Relaxed structures from a DFT study of these cases:
- an In vacancy near the interface of amorphous Al2O3 on amorphous In3GaZn2O8
- an In vacancy with added 3 H near the interface of amorphous Al2O3 on amorphous In3GaZn2O8

They can include metastable forms and reference structures, such as a clean host or a free molecule. Learned potentials proposed many of the starting structures, and made any amorphous part.

A periodic cell (Al52Ga10H3In29O158Zn20, charge +2), relaxed in HSE06:
272
Lattice="11 0 0 0 11 0 0 0 26.1985" pbc="T T T"
O 7.516 9.484 0.244
O 0.305 10.067 0.21
In 8.249 3.545 0.371
In 2.563 3.787 0.647
O 5.53 7.18 0.612
Zn 6.913 0.244 0.82
Zn 3.575 0.381 0.772
O 9.214 5.196 1.039
Ga 5.723 5.298 1.049
In 9.369 9.126 1.049
In 3.468 7.494 1.105
O 5.967 3.232 1.157
O 1.314 7.729 1.153
O 3.847 5.251 1.426
In 0.074 6.045 1.392
Zn 0.046 2.479 1.605
O 9.177 2.297 1.718
O 3.248 9.711 1.752
O 3.277 2.084 1.932
Zn 1.311 9.722 1.947
O 1.026 4.034 2.289
O 5.835 0.196 2.449
O 9.424 7.537 2.39
O 8.815 10.555 2.539
O 0.85 0.84 2.555
Zn 8.434 5.783 2.714
In 5.322 2.192 2.799
O 6.494 5.682 2.782
O 3.904 7.309 3.174
Ga 10.293 0.153 3.431
Zn 4.059 5.217 3.417
Ga 2.31 1.585 3.479
Zn 8.836 2.772 3.526
O 0.527 6.56 3.63
O 0.198 9.494 3.623
In 4.219 9.503 3.584
O 7.124 2.04 3.989
O 9.395 4.546 4.044
Ga 10.161 7.793 4.087
In 7.217 10.758 4.122
O 4.683 3.571 4.233
O 6.092 9 4.202
O 3.506 0.411 4.298
In 0.603 4.499 4.324
Zn 2.278 7.16 4.287
In 6.34 6.96 4.533
O 10.027 1.525 4.586
O 2.61 5.323 4.843
O 1.732 2.622 4.902
O 8.468 7.175 4.964
O 2.848 8.783 5.224
Zn 1.086 9.565 5.385
O 8.771 10.208 5.542
In 6.285 2.982 5.649
O 6.79 5.088 5.825
O 10.747 8.167 5.901
O 6.34 0.541 6.02
Zn 4.329 0.558 6.031
In 8.912 5.063 6.046
In 3.12 3.895 6.158
O 5.054 7.071 6.195
O 0.051 4.914 6.324
In 9.132 1.067 6.404
Zn 1.103 1.665 6.542
O 4.508 2.42 6.636
In 8.755 8.437 6.743
O 8.092 2.992 6.764
O 1.102 10.728 6.888
Zn 0.306 6.652 7.056
In 3.782 8.344 7.098
Zn 5.769 5.735 7.359
O 10.51 2.071 7.545
O 9.24 6.495 7.635
O 4.291 10.364 7.643
O 2.108 2.89 7.761
O 1.707 7.839 7.894
O 7.135 8.833 7.962
In 6.425 10.812 8.005
O 4.178 4.756 8.054
Ga 0.906 9.54 8.242
O 8.4 0.493 8.367
In 4.063 2.66 8.683
In 8.048 2.557 8.814
O 10.194 9.284 8.923
O 6.049 1.852 8.953
In 0.376 3.138 9.056
O 6.448 5.95 9.237
O 4.246 8.035 9.216
Zn 8.544 5.71 9.259
O 9.347 3.961 9.651
In 6.482 8.08 9.79
O 1.857 9.779 9.842
In 3.954 10.177 9.816
Zn 2.269 7.586 9.86
O 3.318 1.223 10.025
In 4.549 5.473 10.036
In 9.373 0.041 10.157
O 10.845 1.458 10.339
O 5.996 10.15 10.27
O 1.788 3.833 10.424
O 8.539 7.271 10.446
Ga 10.154 8.127 10.41
Zn 1.489 0.568 10.594
O 0.52 6.981 10.643
O 4.61 3.475 10.717
O 8.048 1.642 10.868
Zn 6.017 1.856 10.926
O 3.095 6.342 11.146
Ga 3.003 2.791 11.45
O 9.933 9.587 11.602
In 1.311 5.394 11.833
O 6.149 7.332 11.803
In 9.254 2.935 11.889
Zn 7.995 6.459 12.169
O 3.6 10.136 12.17
H 3.24 0.054 12.294
O 2.12 1.369 12.293
O 10.851 4.003 12.432
O 7.989 4.584 12.52
O 5.402 1.3 12.628
H 3.566 7.024 12.624
Zn 5.638 10.355 12.629
O 5.947 8.378 12.772
O 2.931 3.982 13.001
O 10.072 1.43 13.35
Ga 9.969 9.036 13.37
O 8.686 7.698 13.504
O 3.469 7.143 13.599
In 2.549 9.117 13.644
Ga 0.888 1.312 13.654
H 2.392 3.544 13.696
O 0.636 8.269 13.742
Zn 4.127 5.211 14.009
O 0.922 5.597 14.023
Ga 5.836 2.216 14.134
O 5.7 4.071 14.119
Al 10.964 4.152 14.176
Al 7.563 4.285 14.212
O 7.675 2.476 14.379
O 1.486 10.8 14.48
In 7.062 8.379 14.608
O 6.308 10.318 14.558
O 1.069 2.851 14.683
O 9.511 9.989 14.877
O 9.426 4.504 14.957
Al 0.715 7.004 14.986
In 9.091 1.119 15.204
O 7.305 5.76 15.322
O 3.111 9.187 15.643
O 5.23 1.575 15.801
O 10.191 7.223 15.874
O 4.08 5.761 15.953
Al 8.982 5.927 15.968
O 5.601 7.645 15.999
Al 3.681 7.565 16.139
Al 6.098 0.025 16.158
O 1.961 6.829 16.183
Al 1.887 10.425 16.217
Al 9.78 8.952 16.321
O 2.989 3.479 16.377
Al 5.816 5.809 16.424
Al 1.28 2.617 16.523
O 10.402 2.073 16.605
O 8.077 8.488 16.6
O 7.749 0.419 16.709
Al 2.38 5.124 16.7
O 2.054 1.062 16.816
Al 4.543 2.836 16.919
O 0.351 9.64 16.902
O 0.625 4.309 16.965
O 5.786 4.128 17.182
O 5.485 9.839 17.343
Al 9.811 3.544 17.411
O 8.888 5.101 17.512
Al 6.566 8.28 17.503
O 8.076 2.832 17.846
O 6.643 6.391 17.964
O 3.858 7.739 17.959
Al 7.288 4.388 18.131
O 2.629 10.204 18.142
Al 7.897 1.169 18.315
O 4.244 1.959 18.399
Al 4.139 9.412 18.405
O 2.52 5.301 18.451
Al 0.852 9.596 18.646
Al 2.557 1.09 18.662
O 1.433 2.553 18.713
Al 2.689 6.934 19.021
Al 1.103 4.354 19.111
O 6.48 0.566 19.18
O 10.233 3.475 19.188
O 1.327 7.99 19.175
O 6.805 8.543 19.249
O 10.153 9.083 19.232
O 9.35 0.832 19.292
O 0.029 5.744 19.442
O 0.834 0.192 19.509
Al 10.903 1.815 19.5
Al 7.201 6.798 19.694
O 7.501 4.736 19.869
Al 10.654 7.434 19.906
Al 5.08 1.531 19.951
Al 9.427 5.038 19.967
O 8.915 6.808 20.016
O 4.533 9.367 20.168
Al 9.467 10.329 20.242
Al 6.376 9.992 20.327
O 3.361 0.865 20.355
O 3.425 6.768 20.593
O 1.832 4.298 20.897
O 5.921 6.395 20.873
O 5.887 2.848 20.952
O 7.974 10.217 21.078
O 0.458 1.889 21.227
Al 6.107 4.643 21.337
Al 4.822 7.763 21.342
Al 0.955 0.18 21.434
O 5.559 0.384 21.397
O 2.077 9.829 21.542
Al 3.787 10.498 21.491
O 9.817 4.638 21.639
O 0.138 7.431 21.617
Al 2.919 5.487 21.678
O 10.416 10.394 21.701
O 6.165 8.805 21.971
Al 1.343 3.087 22.087
O 4.34 4.571 22.232
Al 6.478 1.709 22.3
Al 1.68 8.158 22.396
Al 0.082 5.765 22.531
O 3.599 8.286 22.593
O 8.136 2.303 22.696
Al 7.545 9.594 22.674
O 7.154 4.86 22.835
O 1.855 6.303 22.816
O 2.728 2.405 23.009
Al 8.79 4.098 22.982
O 0.611 4.043 23.324
O 3.956 10.928 23.295
O 0.975 0.413 23.414
Al 10.442 10.019 23.413
Al 4.108 3.385 23.526
O 8.968 8.918 23.472
O 7.015 0.099 23.582
O 5.553 2.379 23.695
O 9.788 5.899 23.765
Al 2.606 0.845 23.875
O 0.719 8.81 23.858
O 4.985 6.473 24.059
Al 6.519 5.778 24.233
Al 4.105 7.926 24.224
Al 8.482 1.484 24.257
Al 9.218 7.393 24.413
Al 5.384 10.828 24.354
O 9.8 0.329 24.554
O 9.312 3.374 24.604
O 7.519 7.134 24.836
O 5.342 9.122 24.817
Al 0.047 3.834 24.955
O 3.979 3.396 25.306
Al 0.486 0.605 25.361
O 2.78 8.054 25.359
O 2.302 0.602 25.548
Al 5.658 2.597 25.604
O 6.561 4.634 25.585
Al 0.98 8.412 25.622
O 7.427 1.806 25.662
O 5.156 0.778 25.842
O 10.229 7.769 25.802
Al 6.502 8.222 25.812
O 0.419 2.323 25.856
O 0.984 4.932 25.972

A periodic cell (Al52Ga10H3In29O158Zn20), relaxed in HSE06:
272
Lattice="11 0 0 0 11 0 0 0 26.1985" pbc="T T T"
O 7.537 9.468 0.245
O 0.325 10.06 0.204
In 8.242 3.523 0.394
O 5.531 7.181 0.606
In 2.582 3.761 0.662
Zn 6.928 0.227 0.809
Zn 3.589 0.35 0.771
O 9.238 5.171 1.022
Ga 5.741 5.301 1.049
O 5.989 3.195 1.14
In 3.467 7.472 1.101
O 1.315 7.712 1.136
In 9.384 9.099 1.078
O 3.87 5.228 1.42
In 0.098 6.011 1.412
Zn 0.064 2.413 1.614
O 9.191 2.262 1.703
O 3.271 9.682 1.748
O 3.301 2.043 1.917
Zn 1.335 9.721 1.948
O 1.053 3.977 2.272
O 5.862 0.134 2.436
O 9.473 7.49 2.391
O 0.875 0.798 2.579
O 8.861 10.511 2.57
Zn 8.467 5.735 2.723
In 5.358 2.134 2.783
O 6.528 5.677 2.756
O 3.931 7.276 3.15
Zn 4.146 5.187 3.427
Ga 10.326 0.093 3.506
Ga 2.356 1.549 3.483
Zn 8.886 2.727 3.532
O 0.588 6.503 3.602
O 0.251 9.445 3.621
In 4.273 9.465 3.579
O 7.173 1.978 3.945
O 9.451 4.509 4.019
Ga 10.217 7.735 4.096
O 4.748 3.518 4.186
O 6.142 8.949 4.21
In 7.263 10.719 4.158
O 3.556 0.377 4.292
In 0.667 4.441 4.313
Zn 2.331 7.11 4.29
O 10.052 1.5 4.604
In 6.432 6.918 4.591
O 2.686 5.281 4.845
O 1.792 2.595 4.892
O 8.547 7.154 4.979
O 2.945 8.72 5.21
Zn 1.185 9.501 5.374
In 6.332 2.904 5.618
O 8.846 10.197 5.566
O 6.866 5.018 5.699
O 10.845 8.111 5.871
O 6.365 0.534 5.995
In 8.975 4.999 6.05
Zn 4.338 0.553 6.061
In 3.137 3.912 6.241
O 0.123 4.872 6.281
O 5.154 6.942 6.262
In 9.171 1.072 6.472
Zn 1.192 1.614 6.535
O 4.547 2.441 6.64
O 8.137 2.973 6.755
In 8.895 8.428 6.8
O 1.193 10.678 6.849
Zn 0.393 6.595 7.052
In 3.895 8.293 7.098
Zn 5.851 5.482 7.327
O 10.622 2.02 7.51
O 9.368 6.445 7.613
O 4.339 10.313 7.597
O 2.148 2.859 7.762
O 1.784 7.79 7.847
O 7.177 8.763 7.903
In 6.442 10.789 8.004
O 4.208 4.75 8.175
Ga 0.965 9.508 8.215
O 8.373 0.563 8.372
In 4.035 2.6 8.742
O 10.211 9.196 8.791
In 7.811 2.782 8.856
O 6.866 4.856 8.94
O 5.98 1.743 8.956
In 0.398 3.005 9.117
Zn 8.7 5.606 9.228
O 4.346 8.03 9.178
O 9.469 3.846 9.708
Zn 2.335 7.574 9.797
In 6.54 8.124 9.757
O 1.851 9.669 9.824
In 3.99 10.098 9.91
O 3.334 1.082 9.964
In 9.34 0.087 10.128
In 4.97 5.259 10.14
O 6.106 10.138 10.173
O 10.942 1.307 10.347
Ga 10.2 8.096 10.334
O 1.803 3.835 10.389
O 8.582 7.214 10.361
O 0.589 6.966 10.636
Zn 1.619 0.462 10.716
O 4.634 3.317 10.772
Zn 5.979 1.603 10.94
O 8.01 1.658 10.857
O 3.218 6.309 11.056
O 6.11 6.657 11.153
O 9.893 9.552 11.513
Ga 2.978 2.916 11.59
In 1.321 5.351 11.844
H 3.603 6.806 11.789
In 9.229 2.928 11.88
O 3.603 9.821 12.024
Zn 7.926 6.367 12.061
O 2.106 1.469 12.316
H 5.823 7.701 12.282
O 10.836 3.966 12.448
O 7.987 4.538 12.607
O 5.414 1.216 12.707
O 2.855 4.243 12.858
Zn 5.297 10.298 12.9
O 5.763 8.35 13.027
O 10.03 1.412 13.33
Ga 9.894 9.022 13.294
O 8.588 7.696 13.39
Ga 0.861 1.461 13.619
H 4.377 7.728 13.613
In 2.432 9.363 13.588
O 0.579 8.366 13.752
O 0.79 5.698 13.982
O 3.5 7.444 13.972
Ga 5.889 2.1 14.2
O 5.698 3.947 14.224
Al 10.94 4.204 14.175
Zn 3.956 4.762 14.218
Al 7.544 4.237 14.287
O 7.699 2.439 14.483
O 1.341 10.929 14.515
In 7.09 8.444 14.635
O 6.301 10.373 14.671
O 0.921 2.887 14.78
O 9.402 9.944 14.835
Al 0.665 7.08 14.967
O 9.425 4.488 15.055
In 9.135 1.097 15.219
O 7.279 5.72 15.379
O 3.01 9.32 15.672
O 5.236 1.571 15.901
O 4.038 5.743 15.937
O 10.133 7.254 15.864
Al 3.608 7.605 15.9
Al 8.953 5.933 16.008
O 5.583 7.654 15.998
O 1.898 6.834 16.165
Al 1.792 10.5 16.21
Al 6.117 0.045 16.267
Al 9.724 8.974 16.313
O 2.963 3.495 16.372
Al 5.758 5.835 16.429
Al 1.226 2.634 16.545
O 8.041 8.489 16.642
O 10.367 2.047 16.712
Al 2.361 5.157 16.704
O 7.792 0.404 16.771
O 2.025 1.099 16.868
O 0.269 9.698 16.919
Al 4.514 2.852 16.952
O 0.603 4.315 17.06
O 5.726 4.16 17.233
Al 9.767 3.561 17.42
O 5.465 9.845 17.397
Al 6.505 8.273 17.512
O 8.871 5.141 17.577
O 8.027 2.873 17.855
O 3.8 7.751 17.87
O 6.604 6.395 17.988
Al 7.242 4.433 18.144
O 2.571 10.241 18.213
Al 7.892 1.211 18.339
O 4.199 1.994 18.443
Al 4.064 9.401 18.36
O 2.506 5.315 18.455
Al 2.526 1.112 18.695
Al 0.814 9.62 18.658
O 1.409 2.565 18.779
Al 2.668 6.963 18.969
Al 1.068 4.373 19.079
O 6.455 0.602 19.177
O 10.19 3.492 19.207
O 1.291 8.003 19.164
O 6.778 8.544 19.26
O 10.125 9.099 19.264
O 9.311 0.879 19.352
Al 10.871 1.844 19.528
O 0.008 5.763 19.458
O 0.767 0.203 19.552
Al 7.179 6.814 19.708
O 7.468 4.751 19.892
Al 10.63 7.449 19.913
Al 5.052 1.55 19.968
Al 9.405 5.051 19.959
O 8.89 6.821 20.037
O 4.498 9.375 20.146
Al 6.347 10.008 20.299
Al 9.455 10.359 20.259
O 3.322 0.891 20.397
O 3.401 6.793 20.558
O 1.81 4.318 20.898
O 5.897 6.408 20.887
O 5.875 2.852 20.971
O 7.946 10.221 21.065
O 0.428 1.905 21.265
Al 6.1 4.653 21.336
Al 4.794 7.786 21.306
O 5.537 0.387 21.389
Al 0.93 0.193 21.454
Al 3.763 10.501 21.482
O 9.802 4.652 21.638
Al 2.907 5.506 21.648
O 0.116 7.444 21.625
O 2.051 9.832 21.552
O 10.386 10.414 21.733
O 6.133 8.815 21.965
Al 1.339 3.106 22.087
O 4.324 4.586 22.222
Al 6.475 1.7 22.305
Al 1.665 8.163 22.393
Al 0.07 5.768 22.523
O 3.587 8.278 22.587
O 8.133 2.308 22.695
Al 7.521 9.595 22.655
O 7.144 4.863 22.842
O 1.845 6.311 22.801
O 2.724 2.422 23.015
Al 8.786 4.112 22.985
O 0.601 4.053 23.33
O 3.946 10.926 23.291
O 0.981 0.419 23.43
Al 10.415 10.006 23.427
Al 4.108 3.402 23.523
O 8.94 8.913 23.466
O 6.995 0.098 23.56
O 5.549 2.387 23.692
O 9.774 5.9 23.763
Al 2.612 0.861 23.876
O 0.705 8.81 23.86
O 4.965 6.45 24.084
Al 6.508 5.774 24.242
Al 4.101 7.916 24.216
Al 8.514 1.515 24.258
Al 5.378 10.815 24.339
Al 9.204 7.394 24.412
O 9.797 0.325 24.559
O 9.315 3.364 24.601
O 7.509 7.131 24.832
O 5.344 9.111 24.808
Al 0.053 3.826 24.965
O 3.985 3.388 25.305
Al 0.499 0.592 25.353
O 2.778 8.054 25.35
O 2.318 0.605 25.55
O 7.433 1.793 25.648
Al 5.659 2.578 25.597
O 6.573 4.636 25.593
Al 0.976 8.407 25.622
O 5.163 0.76 25.829
O 10.217 7.781 25.791
Al 6.503 8.222 25.814
O 0.42 2.307 25.851
O 1.003 4.918 25.975

A periodic cell (Al52Ga10H3In29O158Zn20, charge +4), relaxed in HSE06:
272
Lattice="11 0 0 0 11 0 0 0 26.1985" pbc="T T T"
O 7.509 9.5 0.25
O 0.281 10.072 0.23
In 8.236 3.559 0.386
O 5.519 7.197 0.599
In 2.571 3.813 0.653
Zn 6.883 0.252 0.806
Zn 3.557 0.396 0.774
O 9.223 5.204 1.039
Ga 5.725 5.324 1.046
In 9.359 9.126 1.049
In 3.466 7.513 1.108
O 5.98 3.253 1.156
O 1.312 7.741 1.157
O 3.853 5.269 1.438
In 0.079 6.059 1.396
Zn 0.049 2.536 1.605
O 9.187 2.306 1.719
O 3.245 9.722 1.755
O 3.283 2.103 1.939
Zn 1.312 9.712 1.952
O 1.034 4.078 2.302
O 9.436 7.55 2.406
O 5.814 0.218 2.451
O 0.852 0.878 2.523
O 8.817 10.553 2.555
Zn 8.442 5.8 2.706
In 5.329 2.22 2.792
O 6.502 5.701 2.781
O 3.913 7.328 3.184
Ga 10.31 0.193 3.383
Zn 4.061 5.233 3.423
Ga 2.299 1.604 3.473
Zn 8.85 2.801 3.521
O 0.206 9.531 3.637
In 4.229 9.523 3.581
O 0.539 6.595 3.668
O 7.142 2.065 3.974
O 9.408 4.572 4.047
Ga 10.173 7.828 4.103
In 7.225 10.776 4.087
O 4.675 3.576 4.249
O 6.107 9.016 4.176
O 3.418 0.384 4.324
In 0.611 4.532 4.338
Zn 2.294 7.183 4.299
In 6.353 6.988 4.515
O 10.04 1.534 4.573
O 1.738 2.644 4.91
O 2.626 5.349 4.873
O 8.48 7.205 4.993
O 2.882 8.785 5.265
Zn 1.128 9.602 5.374
In 6.289 2.98 5.634
O 8.678 10.25 5.633
O 6.801 5.083 5.806
O 6.238 0.558 5.917
O 10.753 8.23 5.928
Zn 4.25 0.56 6.038
In 8.911 5.107 6.036
In 3.138 3.891 6.147
O 5.152 7.137 6.244
O 0.039 4.932 6.343
In 9.175 1.11 6.395
Zn 1.145 1.677 6.548
O 4.513 2.416 6.655
O 8.078 2.98 6.792
In 8.752 8.464 6.771
O 1.195 10.744 6.905
Zn 0.308 6.682 7.031
In 3.8 8.331 7.125
Zn 5.801 5.725 7.34
O 10.551 2.061 7.547
O 9.242 6.539 7.654
O 4.362 10.341 7.722
O 2.131 2.915 7.791
In 6.481 10.859 7.835
O 1.724 7.837 7.907
O 4.212 4.768 8.071
O 7.165 8.913 8.075
Ga 0.931 9.548 8.231
O 8.415 0.519 8.373
In 4.09 2.654 8.688
In 8.065 2.571 8.843
O 10.222 9.29 8.927
O 6.06 1.785 8.99
In 0.381 3.16 9.043
O 6.498 5.957 9.219
Zn 8.566 5.709 9.25
O 4.247 7.958 9.289
O 9.389 3.983 9.655
In 6.487 8.05 9.829
O 1.911 9.761 9.844
Zn 2.207 7.628 9.857
In 4.027 10.168 9.863
O 3.368 1.216 10.046
In 4.601 5.499 10.011
In 9.395 0.06 10.149
O 10.874 1.468 10.344
Ga 10.124 8.126 10.397
Zn 1.521 0.576 10.541
O 1.756 3.835 10.482
O 8.493 7.275 10.491
O 0.485 6.955 10.646
O 4.613 3.514 10.713
O 5.953 9.921 10.713
O 8.071 1.669 10.89
Zn 6.051 1.954 10.962
O 3.023 6.292 11.182
Ga 3.02 2.792 11.468
O 9.957 9.592 11.582
In 1.12 5.316 11.848
O 5.917 6.88 11.815
H 3.468 6.743 11.95
In 9.306 2.868 11.998
Zn 8.004 6.372 12.167
O 3.606 10.156 12.227
H 3.225 0.084 12.302
O 2.146 1.326 12.275
O 8.012 4.535 12.52
Zn 5.647 10.447 12.623
O 5.401 1.386 12.651
O 10.863 3.91 12.681
O 5.409 7.675 12.88
O 2.997 3.946 13.027
O 10.068 1.248 13.314
O 4.152 7.165 13.309
Ga 9.936 9.079 13.347
O 8.544 7.812 13.365
Ga 0.88 1.306 13.604
In 2.449 9.263 13.642
H 2.463 3.494 13.721
O 0.626 8.278 13.707
Zn 4.253 5.128 13.949
O 1.01 5.668 13.968
Ga 5.899 2.233 14.166
O 5.811 4.071 14.197
Al 7.662 4.283 14.235
O 7.749 2.451 14.373
Al 0.12 4.197 14.492
O 6.264 10.193 14.487
O 1.425 10.823 14.534
O 1.169 2.75 14.658
In 7.123 8.316 14.716
O 9.471 9.928 14.902
O 9.415 4.529 14.958
Al 0.708 7.029 14.983
In 9.127 1.07 15.197
O 7.335 5.827 15.314
O 3.144 9.206 15.574
O 5.253 1.537 15.791
O 4.08 5.793 15.849
O 10.17 7.223 15.845
Al 8.999 5.899 16.017
O 5.608 7.643 16.016
O 1.999 6.909 16.126
Al 6.083 10.968 16.111
Al 3.703 7.602 16.156
Al 1.898 10.437 16.254
O 3.039 3.484 16.375
O 0.681 4.431 16.401
Al 5.815 5.798 16.395
Al 9.785 8.941 16.37
Al 1.328 2.65 16.494
O 10.382 2.119 16.585
Al 2.394 5.147 16.59
O 7.73 0.377 16.672
O 8.083 8.47 16.666
O 2.05 1.076 16.84
Al 4.554 2.805 16.922
O 0.357 9.631 16.904
O 5.758 4.135 17.161
O 5.478 9.812 17.323
Al 9.597 3.417 17.458
O 8.842 5.039 17.527
Al 6.553 8.255 17.549
O 7.94 2.783 17.873
O 6.621 6.365 17.973
O 3.866 7.737 17.96
O 2.632 10.182 18.107
Al 7.208 4.396 18.172
Al 7.833 1.097 18.309
O 4.235 1.956 18.41
O 2.44 5.314 18.367
Al 4.145 9.415 18.423
O 1.395 2.65 18.619
Al 2.536 1.11 18.664
Al 0.857 9.597 18.656
Al 2.683 6.923 19.009
O 6.431 0.512 19.178
O 9.331 0.81 19.244
O 10.172 3.455 19.154
O 1.316 7.975 19.155
O 10.157 9.088 19.227
Al 1.174 4.37 19.25
O 6.784 8.522 19.277
O 0.856 0.24 19.449
O 0.033 5.709 19.443
Al 10.88 1.819 19.465
Al 7.191 6.78 19.722
O 7.485 4.735 19.89
Al 10.654 7.423 19.898
Al 5.061 1.521 19.973
Al 9.414 5.023 19.964
O 8.919 6.795 19.971
O 4.514 9.361 20.174
Al 9.442 10.323 20.237
O 3.329 0.869 20.357
Al 6.351 9.976 20.361
O 3.42 6.742 20.579
O 1.878 4.29 20.932
O 5.909 6.384 20.89
O 5.88 2.837 20.959
O 7.958 10.223 21.081
O 0.474 1.925 21.171
Al 0.958 0.209 21.424
O 5.532 0.38 21.404
Al 6.09 4.631 21.37
Al 4.815 7.754 21.358
O 2.047 9.824 21.497
Al 3.761 10.488 21.499
O 9.819 4.639 21.632
O 0.124 7.431 21.607
Al 2.936 5.507 21.728
O 10.412 10.429 21.672
O 6.158 8.806 21.971
Al 1.337 3.079 22.119
Al 6.481 1.695 22.318
O 4.343 4.569 22.257
Al 1.658 8.176 22.393
Al 0.066 5.778 22.543
O 3.577 8.303 22.579
O 8.135 2.317 22.7
Al 7.534 9.604 22.687
O 7.149 4.869 22.845
O 1.838 6.321 22.823
O 2.723 2.414 23.029
Al 8.787 4.12 22.99
O 0.598 4.057 23.328
O 3.929 10.927 23.296
O 0.97 0.444 23.359
Al 10.442 10.055 23.394
Al 4.107 3.38 23.545
O 8.973 8.942 23.464
O 6.995 0.111 23.571
O 5.546 2.372 23.703
O 9.759 5.909 23.755
Al 2.585 0.847 23.878
O 0.713 8.842 23.851
O 4.98 6.507 24.015
Al 6.509 5.804 24.232
Al 4.093 7.953 24.219
Al 8.507 1.533 24.271
Al 5.367 10.851 24.35
Al 9.209 7.413 24.409
O 9.81 0.355 24.551
O 9.312 3.381 24.611
O 7.509 7.165 24.825
O 5.331 9.144 24.813
Al 0.046 3.845 24.966
O 3.982 3.406 25.32
Al 0.464 0.613 25.403
O 2.769 8.066 25.356
O 2.274 0.58 25.545
Al 5.658 2.605 25.609
O 6.557 4.665 25.586
Al 0.971 8.425 25.618
O 7.423 1.82 25.664
O 5.142 0.791 25.847
O 10.227 7.774 25.796
Al 6.492 8.246 25.808
O 0.424 2.338 25.862
O 0.987 4.944 25.974
